Relaxed structures: amorphous SiO2/HfO2 with an oxide layer of 75% Ba and 25% In

Each slab has the added oxide between SiO2 below and HfO2 above. Learned potentials melted, quenched and relaxed it. DFT then relaxed only its middle, for up to 12 steps.

A slab (Ba6Hf24In2O105Si24), relaxed in r2SCAN:
161
Lattice="10.5 0 0 0 10.5 0 0 0 31" pbc="T T F"
O 4.485 0.013 5.483
O 4.401 7.62 5.546
O 4.502 2.638 6.03
O 2.312 8.982 6.123
Si 3.951 9.093 6.082
O 3.802 5.15 6.225
Si 5.057 1.201 6.48
O 6.688 1.162 6.645
Si 4.222 6.594 6.827
O 2.048 3.235 6.857
Si 3.596 3.694 6.874
O 0.42 6.954 7.26
Si 1.615 8.083 7.332
O 8.996 0.065 7.532
O 10.227 4.294 7.483
O 4.698 9.013 7.546
O 5.656 6.439 7.569
O 2.917 7.122 7.741
O 8.428 6.353 7.758
Si 7.608 0.792 7.961
O 4.47 0.941 7.997
Si 0.862 3.185 7.958
Si 9.959 5.845 7.999
O 0.477 1.61 8.141
O 0.916 9.347 8.133
Si 10.395 0.1 8.394
O 4.059 3.789 8.421
Si 6.963 6.134 8.461
Si 5.059 10.08 8.694
O 8.03 2.126 8.833
O 6.933 4.547 8.752
O 6.671 10.283 8.86
O 1.39 3.783 9.384
Si 7.183 3.236 9.633
O 10.253 5.831 9.592
O 6.918 7.074 9.737
Si 4.343 3.307 9.915
O 5.773 2.515 9.984
O 10.052 10.336 9.985
O 4.522 9.701 10.154
O 3.171 2.379 10.491
Si 0.8 4.905 10.451
O 4.582 4.559 10.942
O 7.954 3.723 10.955
O 1.984 5.883 10.999
O 0.903 8.235 11.133
Si 7.393 7.489 11.188
O 8.747 8.359 11.217
Si 10.143 9.251 11.184
O 10.473 4.356 11.711
Si 4.67 9.089 11.657
Si 2.02 7.269 11.845
O 3.49 7.952 11.767
O 6.125 8.254 11.821
Si 2.744 2.151 12.045
O 2.448 0.606 12.191
O 7.672 6.19 12.154
Si 7.761 4.542 12.336
Si 4.726 4.277 12.548
O 10.181 9.892 12.648
O 4.134 2.742 12.834
O 1.633 3.04 12.801
O 6.32 4.048 12.925
O 4.849 10.072 12.901
O 9.785 1.929 13.084
Si 10.454 3.459 13.159
O 8.828 4.175 13.441
O 1.518 6.961 13.407
O 4.143 5.358 13.508
Ba 6.478 1.379 13.848
Si 10.1 0.531 13.851
In 2.849 0.094 14.125
Ba 9.399 7.592 14.255
O 3.134 8.625 14.403
Ba 5.466 7.379 14.473
O 0.911 0.517 14.744
O 0.315 3.864 14.737
O 8.773 10.493 14.656
Si 2.203 7.436 14.878
Ba 2.798 3.69 15.37
O 3.901 1.196 15.497
O 3.081 6.374 15.705
O 0.974 7.893 15.847
O 8.853 5.747 15.898
O 6.54 0.768 16.303
O 7.851 8.394 16.309
Hf 9.644 3.946 16.449
O 4.509 8.495 16.618
O 8.947 2.105 16.718
Hf 8.284 10.392 16.724
O 6.027 6.143 16.909
In 4.758 10.444 16.912
O 10.212 10.014 17.341
Hf 7.889 6.641 17.406
Hf 4.184 6.748 17.516
O 0.744 4.132 17.59
O 3.837 4.7 17.745
Hf 0.859 8.489 17.792
O 8.39 4.57 18.145
Ba 5.846 3.146 18.364
O 9.668 7.637 18.385
O 2.173 6.823 18.501
O 2.618 2.442 18.699
O 7.587 10.074 18.804
O 4.911 0.603 18.864
Ba 10.464 1.519 18.854
Hf 2.235 4.443 18.925
O 2.263 9.655 18.879
O 4.739 7.723 19.247
O 7.415 6.823 19.453
Hf 3.062 0.839 19.798
Hf 8.648 8.642 19.892
Hf 8.504 4.644 20.137
Hf 2.921 7.663 20.318
O 3.731 5.628 20.425
Hf 6.184 0.132 20.494
O 6.668 2.005 20.49
O 9.795 10.146 20.489
O 9.467 3.003 20.637
O 6.507 4.671 20.649
O 9.92 5.823 20.595
Hf 5.758 6.587 20.721
O 1.601 4.038 20.783
O 1.663 1.211 21.195
O 4.152 2.83 21.219
O 1.361 8.332 21.185
O 6.939 8.798 21.178
O 4.215 0.134 21.348
O 9.359 7.987 21.683
O 4.114 7.769 21.947
Hf 0.415 2.822 22.075
Hf 3.183 4.448 22.167
Hf 5.858 2.744 22.335
Hf 0.117 6.388 22.428
Hf 0.012 9.71 22.396
O 6.568 6.534 22.526
O 6.665 0.726 22.595
O 2.121 6.096 22.74
Hf 3.024 1.005 22.975
O 10.214 4.43 23.021
O 10.173 1.262 23.117
O 2.272 2.933 23.147
Hf 7.886 8.048 23.056
O 4.906 4.557 23.249
O 7.694 3.137 23.312
O 1.739 10.06 23.278
O 0.652 7.971 23.526
Hf 2.744 8.129 23.53
O 8.829 9.728 23.673
O 4.74 1.748 23.799
O 8.95 6.47 23.762
Hf 8.462 1.386 24.233
O 3.86 9.862 24.23
Hf 5.78 10.313 24.212
Hf 5.548 6.27 24.272
Hf 8.586 4.513 24.447
O 6.346 8.341 24.382
O 3.793 7.002 24.774
O 6.932 5.272 25.246
O 7.02 0.694 25.402
O 9.185 2.857 25.352

A slab (Ba6Hf24In2O105Si24), relaxed in r2SCAN:
161
Lattice="10.5 0 0 0 10.5 0 0 0 29" pbc="T T F"
O 0.985 2.749 5.017
O 1.237 5.369 5.143
O 4.037 5.784 5.215
O 2.121 0.061 5.391
O 10.129 0.573 5.391
O 2.299 7.861 5.369
O 9.185 4.072 5.599
Si 1.067 1.28 5.726
Si 0.334 4.105 5.714
O 6.572 4.59 5.702
Si 2.515 6.272 5.691
O 8.583 8.67 5.696
O 7.373 2.01 5.779
O 6.233 7.219 5.762
Si 5.492 5.781 6.028
Si 7.741 3.559 6.23
O 6.373 9.893 6.236
Si 1.964 9.177 6.266
Si 9.562 9.841 6.304
Si 7.108 8.425 6.395
Si 7.122 0.737 6.794
O 0.416 9.106 6.816
O 8.574 0.166 7.321
O 1.441 1.63 7.295
O 0.587 4.054 7.315
O 2.531 6.176 7.309
O 5.068 5.57 7.589
O 2.905 9.26 7.592
O 7.752 3.458 7.886
O 3.155 3.699 7.859
Si 1.657 3.068 8.031
O 7.347 8.009 7.954
O 6.284 1.317 8.05
Si 3.575 5.255 8.143
O 9.684 7.04 8.855
Si 7.045 2.492 8.962
Si 8.182 7.281 9.185
Ba 1.314 8.039 9.336
O 1.252 2.813 9.542
O 7.214 5.991 9.451
O 3.256 5.605 9.689
Ba 5.225 9.151 9.678
O 8.157 1.782 9.912
O 6.199 3.542 9.882
O 7.882 8.269 10.437
Si 7.123 4.794 10.498
O 8.614 4.178 10.736
O 1.177 0.409 10.903
Si 1.222 2.026 10.928
Si 8.712 2.62 11.205
O 4.282 7.406 11.228
Si 3.473 6.056 11.292
O 9.25 10.276 11.44
O 10.295 2.487 11.618
O 2.539 2.503 11.688
Si 7.928 9.33 11.694
O 6.495 10.035 11.658
O 6.561 5.277 11.906
O 1.967 6.372 11.957
O 0.746 8.634 12.001
O 3.938 4.709 12.092
Si 0.236 10.204 12.117
O 7.768 2.43 12.483
O 4.993 2.272 12.693
Si 3.65 3.2 12.654
Si 1.357 7.498 13.012
O 8.199 8.643 13.124
O 0.386 0.36 13.533
Si 6.453 2.317 13.503
Si 6.9 5.255 13.501
O 8.498 5.3 13.775
Ba 0.263 4.102 13.909
O 0.259 6.806 13.949
O 2.538 8.134 13.924
O 2.875 3.307 14.065
O 6.343 3.845 14.143
O 6.238 6.489 14.257
Ba 5.76 9.245 14.258
O 6.787 1.147 14.502
In 8.737 7.22 14.514
O 3.064 10.489 15.007
Si 2.634 8.959 15.36
Ba 9.258 0.275 15.525
Hf 2.666 1.851 15.641
Ba 4.559 5.262 15.816
O 0.832 2.675 15.925
O 7.967 8.389 15.943
O 3.935 8.287 16.079
O 4.313 2.676 16.159
O 1.292 8.867 16.24
O 2.344 1.406 17.657
O 9.466 1.608 17.841
O 2.498 4.149 17.783
O 9.504 4.135 17.8
O 6.259 4.199 17.78
O 6.018 6.815 17.758
O 9.608 6.859 17.781
O 6.101 9.341 17.813
O 9.552 9.404 17.838
O 6.302 1.599 17.949
Hf 0.749 3.01 18.035
O 2.566 7.045 17.972
Hf 7.829 8.219 18.023
Hf 0.695 8.103 18.073
Hf 4.457 8.088 18.087
In 4.498 2.93 18.175
Hf 7.839 2.981 18.339
O 4.069 9.717 19.19
Hf 6.074 0.249 19.338
O 1.008 9.671 19.336
Hf 9.572 0.291 19.372
Hf 2.531 0.485 19.445
Hf 2.544 5.529 19.37
Hf 6.111 5.557 19.392
Hf 9.568 5.555 19.379
O 0.789 4.438 19.583
O 4.34 4.52 19.571
O 7.827 9.68 19.569
O 7.825 6.958 19.747
O 0.8 1.745 19.794
O 4.294 1.659 19.849
O 7.844 4.405 19.769
O 0.751 6.957 19.837
O 4.414 7.007 19.846
O 7.899 1.683 19.91
O 2.57 0.556 21.51
O 6.079 0.559 21.508
O 9.58 0.559 21.503
O 2.568 5.808 21.511
O 6.077 5.812 21.508
O 9.574 5.812 21.514
O 2.572 3.08 21.71
O 6.075 3.084 21.7
O 9.573 3.086 21.701
O 2.582 8.333 21.706
O 6.082 8.336 21.698
O 9.585 8.334 21.706
Hf 0.821 1.966 21.993
Hf 4.325 1.968 21.995
Hf 7.827 1.968 21.989
Hf 0.831 7.216 22
Hf 4.331 7.219 21.993
Hf 7.831 7.219 21.994
Hf 2.573 4.551 23.095
Hf 6.076 4.553 23.089
Hf 9.574 4.552 23.095
Hf 2.583 9.801 23.095
Hf 6.084 9.801 23.09
Hf 9.584 9.804 23.091
O 0.826 0.59 23.464
O 4.328 0.592 23.463
O 7.835 0.592 23.458
O 0.819 3.399 23.522
O 4.327 3.403 23.52
O 7.823 3.402 23.517
O 0.825 5.841 23.472
O 4.324 5.843 23.461
O 7.822 5.844 23.467
O 0.836 8.649 23.527
O 4.338 8.651 23.521
O 7.831 8.652 23.519

A slab (Ba6Hf24In2O105Si24), relaxed in r2SCAN:
161
Lattice="10.5 0 0 0 10.5 0 0 0 30" pbc="T T F"
O 5.09 1.649 5.493
O 2.459 2.173 5.508
O 3.092 10.142 5.476
O 7.808 2.2 5.758
O 2.63 7.328 5.782
Si 3.602 1.123 5.978
O 6.095 4.151 6.019
O 10.441 2.784 6.073
O 9.418 0.23 6.236
Si 6.279 2.517 6.21
O 2.141 4.635 6.166
O 0.182 6.115 6.228
Si 3.26 8.761 6.326
Si 1.507 3.139 6.405
Si 9.194 1.832 6.534
O 4.846 8.746 6.549
Si 1.749 6.162 6.559
O 8.343 5.433 6.665
O 9.32 8.074 6.793
Si 6.777 5.261 7.01
O 6.265 6.781 6.965
O 7.219 9.412 7.088
Si 9.443 6.507 7.164
Si 8.832 9.543 7.189
Si 6.088 8.315 7.455
O 3.617 1.126 7.609
O 6.202 2.205 7.809
O 2.619 8.9 7.803
O 1.699 2.822 8
O 8.988 1.961 8.159
O 1.749 6.509 8.166
O 6.53 4.688 8.51
Si 3.077 2.262 8.636
O 4.138 3.494 8.736
O 9.324 9.931 8.688
O 9.465 6.393 8.796
Si 5.746 3.326 8.887
Si 2.61 7.685 8.878
O 5.972 8.357 9.088
O 3.969 6.852 9.192
Si 9.131 0.887 9.39
O 2.91 1.531 10.057
Si 5.145 7.385 10.152
O 1.974 8.35 10.176
O 10.286 1.567 10.303
O 6.298 3.374 10.443
Si 9.374 6.591 10.414
O 8.038 0.358 10.507
O 5.91 6.127 10.75
O 8.822 8.091 10.829
O 8.343 5.398 10.906
Si 6.812 4.83 11.125
O 0.3 6.243 11.135
O 4.324 8.079 11.393
Si 8.538 9.587 11.519
Si 2.944 1.195 11.647
Si 2.755 8.565 11.564
Si 10.46 1.255 11.893
O 2.909 10.097 11.946
O 10.053 10.164 12.04
O 1.486 1.629 12.283
O 4.088 1.896 12.464
O 6.723 4.504 12.691
Si 0.825 6.386 12.706
O 1.854 7.776 12.666
O 7.574 9.597 12.754
O 9.552 2.176 12.864
Ba 6.572 1.715 13.297
O 1.76 5.336 13.455
O 9.951 6.657 13.533
In 8.149 5.578 13.724
Ba 2.836 3.049 14.417
Si 9.563 2.459 14.532
O 8.751 3.873 14.714
O 7.384 7.177 14.674
Ba 9.238 9.116 14.798
Ba 3.203 7.453 14.997
O 8.691 1.252 15.147
O 0.502 2.671 15.192
O 5.77 2.666 15.554
O 4.967 6.098 16.091
O 0.621 7.569 16.079
O 5.108 8.83 16.246
Ba 10.395 5.09 16.37
Hf 6.557 7.32 16.44
O 3.43 1.144 16.729
In 5.133 4.177 16.652
O 7.815 5.694 17.073
O 7.89 8.814 17.053
O 3.026 4.125 17.172
O 2.43 8.981 17.16
Ba 7.635 1.877 17.476
Si 1.127 8.11 17.496
Hf 4.129 9.934 17.55
Hf 2.42 2.037 18.195
O 0.878 0.836 18.291
O 1.615 6.805 18.418
O 6.092 4.061 18.515
O 10.488 8.68 18.513
O 6.077 10.439 18.519
O 0.962 3.616 18.566
O 6.356 7.224 18.652
Hf 2.445 5.021 18.942
Hf 7.772 5.505 19.027
Hf 7.724 9.046 18.985
O 9.796 5.558 19.1
O 3.517 0.73 19.297
O 8.783 0.127 19.547
O 4.137 8.811 19.46
O 8.474 3.534 19.552
O 3.379 3.282 19.656
Hf 0.193 0.141 19.974
O 3.999 5.714 19.972
O 8.583 7.486 19.976
Hf 0.054 7.227 20.11
Hf 10.291 3.756 20.206
Hf 5.134 7.328 20.235
Hf 5.113 0.184 20.291
Hf 5.176 3.828 20.269
O 0.756 1.979 20.723
O 5.977 1.986 20.687
O 1.151 5.417 20.709
O 6.448 5.491 20.758
O 1.026 8.954 20.783
O 6.377 9.025 20.768
O 5.092 0.237 22.394
O 10.343 0.242 22.382
O 5.088 3.732 22.396
O 10.338 3.737 22.382
O 5.089 7.228 22.395
O 10.34 7.239 22.384
O 2.372 0.236 22.578
O 7.621 0.235 22.587
O 2.368 3.741 22.58
O 7.615 3.732 22.596
O 2.37 7.239 22.58
O 7.618 7.234 22.59
Hf 1.254 1.988 22.861
Hf 6.504 1.982 22.882
Hf 1.254 5.489 22.864
Hf 6.504 5.483 22.882
Hf 1.255 8.989 22.864
Hf 6.507 8.984 22.878
Hf 3.838 0.235 23.974
Hf 9.096 0.235 23.973
Hf 3.837 3.736 23.976
Hf 9.095 3.733 23.974
Hf 3.837 7.235 23.976
Hf 9.094 7.235 23.974
O 10.391 1.988 24.34
O 10.39 5.486 24.34
O 5.133 8.985 24.345
O 10.389 8.99 24.339
O 2.691 1.987 24.391
O 5.134 1.982 24.355
O 7.948 1.982 24.407
O 2.691 5.489 24.395
O 5.134 5.481 24.355
O 7.949 5.486 24.404
O 2.69 8.987 24.398
O 7.947 8.986 24.404

A slab (Ba6Hf24In2O105Si24), relaxed in r2SCAN:
161
Lattice="10.5 0 0 0 10.5 0 0 0 29" pbc="T T F"
O 4.387 8.602 5.013
O 2.157 7.042 5.153
O 7.006 9.18 5.178
O 1.742 9.541 5.231
O 4.971 0.527 5.423
O 9.665 8.575 5.44
Si 2.89 8.423 5.588
Si 5.517 9.542 5.73
O 10.315 5.756 5.833
O 5.868 2.868 5.867
O 2.182 4.626 5.893
O 7.888 6.806 5.937
O 10.125 0.453 5.961
O 8.047 4.34 6.037
Si 8.16 8.385 6.012
Si 1.388 6 6.13
Si 0.329 9.527 6.051
O 3.144 2.26 6.176
Si 4.702 1.822 6.334
O 0.4 2.81 6.351
Si 8.85 5.644 6.501
Si 1.938 3.24 6.655
Si 7.188 3.207 6.759
Si 9.874 1.693 6.932
O 8.286 2.009 6.915
O 3.113 8.473 7.205
O 5.635 9.435 7.343
O 8.072 8.752 7.606
O 0.643 9.047 7.588
O 1.496 6.551 7.662
O 4.987 1.571 7.927
O 8.966 5.626 8.125
Si 1.843 8.073 8.13
O 1.97 3.516 8.24
O 6.578 3.609 8.229
O 10.328 1.296 8.417
Si 6.776 9.222 8.47
Si 5.443 2.71 8.986
O 7.212 0.08 9.352
O 4.173 3.617 9.498
O 6.255 8.165 9.502
Si 2.609 3.149 9.634
Si 0.804 0.963 9.68
O 2.334 1.555 9.694
O 8.976 3.442 9.676
Si 8.88 5.123 9.674
O 2.36 7.952 9.667
O 0.996 9.941 10.081
Ba 5.171 6.287 10.314
O 5.915 2.102 10.371
O 10.328 5.553 10.355
O 7.658 5.535 10.595
Si 6.844 0.826 10.736
O 1.894 3.909 10.843
O 0.067 1.622 10.94
Si 2.063 9.022 10.884
Si 9.281 2.586 11.003
O 3.455 9.75 11.302
O 8.106 1.576 11.479
Si 0.629 4.731 11.493
O 5.999 10.462 11.805
O 9.905 3.675 12.098
O 1.356 8.372 12.133
Si 4.499 10.296 12.441
O 1.173 5.536 12.701
O 4.414 6.646 12.778
O 3.942 1.169 13.091
Ba 8.19 5.72 13.299
O 9.546 7.825 13.44
Si 0.52 8.418 13.57
O 4.625 9.198 13.633
In 2.66 6.053 14.014
Si 5.026 7.598 13.968
O 0.475 9.933 14.176
Ba 0.145 1.897 14.332
In 4.767 2.599 14.274
O 6.576 3.532 14.28
O 6.583 7.493 14.285
O 1.488 7.631 14.613
O 3.524 4.181 14.79
O 4.096 7.231 15.25
O 8.36 1.172 15.253
O 0.976 4.777 15.328
Ba 8.394 9.182 15.304
O 9.024 3.882 15.654
Ba 2.698 9.597 15.779
Hf 7.4 2.664 15.876
O 5.438 1.716 16.099
O 1.962 2.017 16.257
Si 10.174 4.802 16.319
Hf 2.453 3.937 16.461
O 9.598 6.283 16.522
Ba 5.373 6.839 17.508
O 0.399 3.995 17.609
O 2.914 5.496 17.72
O 7.481 8.526 17.832
O 6.886 2.907 17.901
O 3.512 0.42 18.002
O 0.207 0.573 18.006
O 3.555 3.047 18.051
O 3.229 8.244 18.058
O 0.188 8.335 18.106
Hf 5.154 1.747 18.159
Hf 8.911 7.118 18.289
Hf 1.835 1.498 18.388
O 7.657 5.598 18.507
Hf 1.696 6.955 18.696
O 5.628 0.156 19.223
O 10.33 6.055 19.21
O 5.263 5.309 19.547
Hf 6.982 4.101 19.592
Hf 3.653 9.463 19.593
Hf 10.498 9.773 19.587
Hf 0.156 4.224 19.734
Hf 3.59 4.36 19.675
Hf 7.18 9.449 19.676
O 8.716 0.158 19.762
O 1.883 0.161 19.913
O 5.267 2.803 20.039
O 1.732 2.883 19.969
O 8.866 3.35 20.075
O 1.978 5.458 20.093
O 8.808 8.089 20.123
O 5.322 8.282 20.101
O 1.914 8.186 20.201
O 0.085 4.094 21.776
O 3.586 4.095 21.778
O 7.087 4.091 21.777
O 0.093 9.345 21.772
O 3.592 9.34 21.773
O 7.087 9.344 21.775
O 0.086 1.569 21.97
O 3.589 1.567 21.964
O 7.084 1.566 21.968
O 0.083 6.818 21.971
O 3.586 6.815 21.974
O 7.09 6.813 21.965
Hf 1.837 2.684 22.256
Hf 5.335 2.686 22.259
Hf 8.835 2.684 22.259
Hf 1.836 7.931 22.256
Hf 5.339 7.932 22.257
Hf 8.836 7.934 22.256
Hf 0.088 0.096 23.357
Hf 3.589 0.096 23.355
Hf 7.085 0.098 23.359
Hf 0.081 5.346 23.362
Hf 3.583 5.346 23.363
Hf 7.087 5.348 23.36
O 1.834 4.05 23.732
O 5.333 4.054 23.733
O 8.834 4.054 23.732
O 1.841 9.3 23.727
O 5.34 9.303 23.73
O 8.84 9.307 23.724
O 1.84 1.242 23.78
O 5.334 1.247 23.786
O 8.834 1.247 23.786
O 1.83 6.492 23.786
O 5.339 6.495 23.784
O 8.832 6.498 23.791

A slab (Ba6Hf24In2O105Si24), relaxed in r2SCAN:
161
Lattice="10.5 0 0 0 10.5 0 0 0 29" pbc="T T F"
O 2.104 0.169 5.136
O 1.002 2.716 5.074
O 2.278 7.878 5.095
O 9.487 4.816 5.191
O 1.642 5.239 5.202
O 3.65 2.209 5.339
O 10.461 9.365 5.398
Si 0.465 4.179 5.616
Si 2.14 1.703 5.688
Si 1.547 9.244 5.677
O 7.857 9.764 5.744
O 6.905 5.936 5.839
O 4.192 6.049 5.781
Si 2.596 6.413 5.8
O 9.032 7.354 5.782
O 5.622 3.816 5.938
O 6.033 1.217 6.111
Si 8.516 5.862 6.052
Si 9.152 8.893 6.21
Si 4.952 2.414 6.286
Si 5.515 5.344 6.454
Si 6.982 0.121 6.813
O 0.287 3.91 7.206
O 2.01 1.713 7.324
O 1.738 9.137 7.281
O 2.138 6.531 7.355
O 8.753 5.523 7.616
O 6.092 9.52 7.643
O 8.085 0.843 7.796
O 4.447 2.524 7.837
O 9.304 9.105 7.845
O 5.449 5.414 8.089
O 3.814 0.083 8.204
Si 2.284 7.912 8.178
Si 9.769 4.477 8.306
Si 3.244 1.565 8.367
O 3.886 8.082 8.426
Si 4.805 9.402 8.614
Si 9.068 10.441 8.768
O 9.317 3.269 9.254
O 10.356 5.615 9.338
O 10.353 0.5 9.447
O 6.935 3.855 9.604
Si 5.775 4.991 9.634
O 1.561 7.608 9.594
O 2.767 2.26 9.777
O 8.034 9.812 9.926
O 2.164 4.976 10.146
O 5.268 9.448 10.128
O 4.55 4.184 10.34
Si 1.074 6.167 10.265
Si 8.166 3.215 10.401
Si 3.044 3.692 10.579
O 6.208 6.196 10.578
Ba 8.465 7.24 10.566
O 7.867 1.72 10.898
Si 7.949 0.153 11.331
Ba 1.101 0.482 11.624
O 8.569 4.109 11.73
O 0.484 6.543 11.683
Si 5.073 9.7 11.73
O 4.043 0.456 11.851
O 2.848 3.413 12.148
O 9.158 10.177 12.248
O 6.592 10.255 12.158
O 4.665 8.416 12.539
O 10.481 2.546 12.655
Ba 4.921 6.025 13.03
Si 9.156 3.359 13.105
In 4.257 1.888 13.242
O 7.923 2.539 13.759
In 1.497 3.501 13.86
O 5.074 3.595 13.916
O 2.407 1.658 14.097
Ba 0.462 7.355 14.104
O 9.843 4.323 14.283
O 8.463 7.453 14.522
O 0.351 9.954 14.638
Ba 8.203 10.24 14.612
O 7.086 5.159 14.818
O 5.604 1.171 14.939
O 2.095 5.172 14.989
Hf 6.548 3.247 15.162
O 3.384 10.085 15.391
Si 7.917 6.356 15.545
Hf 1.606 0.483 15.598
O 5.794 9.186 15.731
Si 4.845 0.038 15.858
O 0.769 2.345 15.922
O 4.332 6.802 15.921
O 8.262 2.633 16.352
Hf 10.02 3.736 16.353
O 9.096 5.691 16.517
O 1.384 7.608 16.519
Si 5.473 7.781 16.533
O 6.904 7.034 16.633
Hf 2.568 6.045 16.723
O 5.983 3.667 17.182
O 4.729 0.642 17.339
O 0.943 4.846 17.594
O 1.257 10.486 17.619
O 5.075 8.199 18.008
Hf 7.568 2.885 18.262
O 9.445 3.608 18.346
O 3.464 4.906 18.327
Hf 0.991 8.521 18.312
O 9.669 7.704 18.418
O 7.085 1.038 18.617
Hf 9.35 5.709 18.622
O 2.531 7.385 18.813
O 7.438 5.074 18.891
Hf 5.382 4.697 18.989
Hf 4.975 0.965 19.229
O 3.217 2.255 19.247
Hf 1.751 0.889 19.502
Hf 1.778 4.27 19.453
O 3.277 10.073 19.56
Hf 4.16 8.172 19.712
Ba 8.216 9.513 19.673
O 5.771 2.91 19.837
O 0.743 2.655 19.983
O 0.414 5.74 19.959
O 5.191 6.362 20.049
O 0.483 9.758 19.984
O 5.649 9.689 20.086
O 1.893 0.972 21.667
O 7.14 0.968 21.655
O 1.897 4.47 21.673
O 7.143 4.475 21.657
O 1.894 7.965 21.666
O 7.142 7.967 21.661
O 4.614 0.961 21.855
O 9.869 0.971 21.856
O 4.619 4.463 21.864
O 9.87 4.467 21.861
O 4.617 7.961 21.861
O 9.868 7.968 21.855
Hf 5.73 2.712 22.139
Hf 5.736 6.213 22.149
Hf 0.485 9.718 22.146
Hf 5.731 9.713 22.144
Hf 0.487 2.719 22.155
Hf 0.488 6.218 22.152
Hf 8.396 0.967 23.24
Hf 8.397 4.467 23.243
Hf 8.4 7.968 23.243
Hf 3.149 0.96 23.251
Hf 3.152 4.46 23.257
Hf 3.149 7.959 23.252
O 1.857 2.712 23.63
O 7.105 2.72 23.606
O 1.857 6.219 23.628
O 7.107 6.218 23.622
O 1.858 9.717 23.618
O 7.105 9.723 23.613
O 4.301 2.707 23.674
O 9.545 2.716 23.676
O 4.301 6.209 23.679
O 9.547 6.219 23.67
O 4.3 9.71 23.677
O 9.546 9.717 23.669

A slab (Ba6Hf24In2O105Si24), relaxed in r2SCAN:
161
Lattice="10.5 0 0 0 10.5 0 0 0 29" pbc="T T F"
O 8.038 7.598 5.012
O 9.515 9.741 5.035
O 1.297 8.131 5.098
O 1.614 5.299 5.215
O 1.598 0.231 5.262
O 8.597 4.931 5.398
O 2.584 2.646 5.512
O 6.602 9.758 5.491
Si 8.099 9.102 5.642
Si 0.568 9.525 5.595
Si 1.216 6.733 5.938
O 4.185 0.449 5.973
O 0.085 3.268 6.01
Si 1.607 3.85 6.02
Si 8.619 6.443 5.976
Si 2.69 1.112 6.095
O 10.165 6.702 6.378
Si 9.147 3.828 6.473
O 7.977 2.748 6.639
Si 5.559 10.349 6.631
O 0.426 9.484 7.222
O 7.773 6.522 7.349
O 2.138 6.81 7.273
O 8.351 9.051 7.254
O 6.371 1.012 7.378
O 2.039 4.202 7.538
O 2.243 1.185 7.664
O 9.152 0.88 7.839
Si 7.746 1.691 7.835
O 5.19 9.317 7.863
O 9.245 4.48 7.982
Si 9.56 9.828 8.009
Si 2.451 5.575 8.286
Si 8.066 5.465 8.529
O 4.051 5.562 8.531
O 6.657 4.666 8.608
Si 2.413 1.014 9.268
O 7.585 2.208 9.369
Si 5.291 4.961 9.402
Si 5.12 9.782 9.449
O 9.687 9.21 9.48
O 3.837 0.278 9.581
O 1.496 5.579 9.569
O 1.104 0.366 9.935
O 2.502 2.505 9.931
O 6.557 10.403 9.914
O 8.29 6.105 10.004
O 4.913 3.568 10.103
Si 7.52 1.052 10.541
O 4.912 8.573 10.486
O 5.669 6.126 10.624
Si 10.341 10.094 10.699
O 9.101 0.732 10.846
Si 3.565 3.187 10.93
O 2.919 7.098 11.008
Si 1.945 5.794 11.116
Si 7.374 6.239 11.37
Si 4.478 7.318 11.39
O 3.022 4.605 11.481
Ba 9.905 3.459 11.716
O 6.896 1.63 11.898
O 0.232 9.397 12.031
O 0.717 5.733 12.083
O 7.436 7.697 12.062
O 3.919 2.276 12.188
O 7.545 4.997 12.317
O 4.699 7.089 12.919
O 1.366 2.632 13.184
O 7.766 10.062 13.263
Si 7.457 1.202 13.408
Si 2.862 2.071 13.459
Si 7.717 8.448 13.537
O 8.844 1.993 13.597
O 2.864 0.54 13.893
Ba 5.441 4.715 13.964
Ba 1.115 7.207 14.206
O 9.064 7.802 14.209
Ba 0.21 0.202 14.32
O 6.403 1.557 14.55
O 3.492 3.097 14.614
O 6.649 8.206 14.738
Ba 4.763 10.084 15.081
In 1.768 3.566 15.599
Ba 8.698 3.471 15.707
O 0.631 5.237 15.843
In 8.091 7.11 15.991
O 0.895 8.913 15.953
O 0.491 2.064 16.071
O 6.811 5.432 16.057
O 9.692 6.964 17.463
O 4.68 0.125 17.741
O 9.9 0.183 17.75
O 4.802 3.644 17.747
O 2.038 3.718 17.737
O 4.729 7.232 17.78
O 7.139 0.144 17.89
O 1.945 0.202 17.853
O 7.29 3.441 17.869
O 9.979 3.675 17.913
O 1.85 7.138 17.893
O 7.201 7.423 17.855
Hf 0.72 8.994 17.869
Hf 5.911 5.391 18.025
Hf 0.624 5.452 18.03
Hf 0.594 1.833 18.108
Hf 5.907 1.886 18.275
Hf 5.845 8.948 18.358
Hf 8.584 0.115 19.335
Hf 3.317 3.693 19.326
Hf 3.26 7.155 19.337
Hf 3.243 0.165 19.369
Hf 8.601 3.655 19.408
Hf 8.591 7.165 19.365
O 9.694 8.828 19.408
O 4.425 5.421 19.504
O 4.429 1.911 19.609
O 9.647 1.87 19.612
O 9.713 5.488 19.587
O 7.144 5.418 19.674
O 4.424 8.928 19.712
O 1.912 1.954 19.776
O 1.907 5.364 19.77
O 1.93 8.94 19.76
O 7.131 1.882 19.863
O 7.168 8.923 19.879
O 3.05 0.163 21.479
O 8.3 0.163 21.483
O 3.048 3.663 21.481
O 8.3 3.662 21.485
O 3.05 7.163 21.477
O 8.302 7.161 21.483
O 0.522 0.163 21.671
O 5.772 0.163 21.675
O 0.52 3.663 21.675
O 5.77 3.661 21.674
O 0.521 7.163 21.674
O 5.774 7.162 21.674
Hf 1.636 1.914 21.962
Hf 6.888 1.913 21.967
Hf 1.635 5.414 21.961
Hf 6.887 5.411 21.965
Hf 1.637 8.913 21.96
Hf 6.888 8.912 21.965
Hf 4.3 0.161 23.064
Hf 9.553 0.161 23.066
Hf 4.299 3.66 23.065
Hf 9.55 3.662 23.069
Hf 4.301 7.161 23.062
Hf 9.551 7.162 23.067
O 3.005 1.914 23.437
O 8.257 1.914 23.442
O 3.004 5.417 23.436
O 8.255 5.414 23.441
O 3.006 8.916 23.434
O 8.256 8.915 23.44
O 0.198 1.911 23.488
O 5.447 1.912 23.492
O 0.198 5.413 23.49
O 5.445 5.41 23.487
O 0.199 8.913 23.487
O 5.447 8.911 23.487
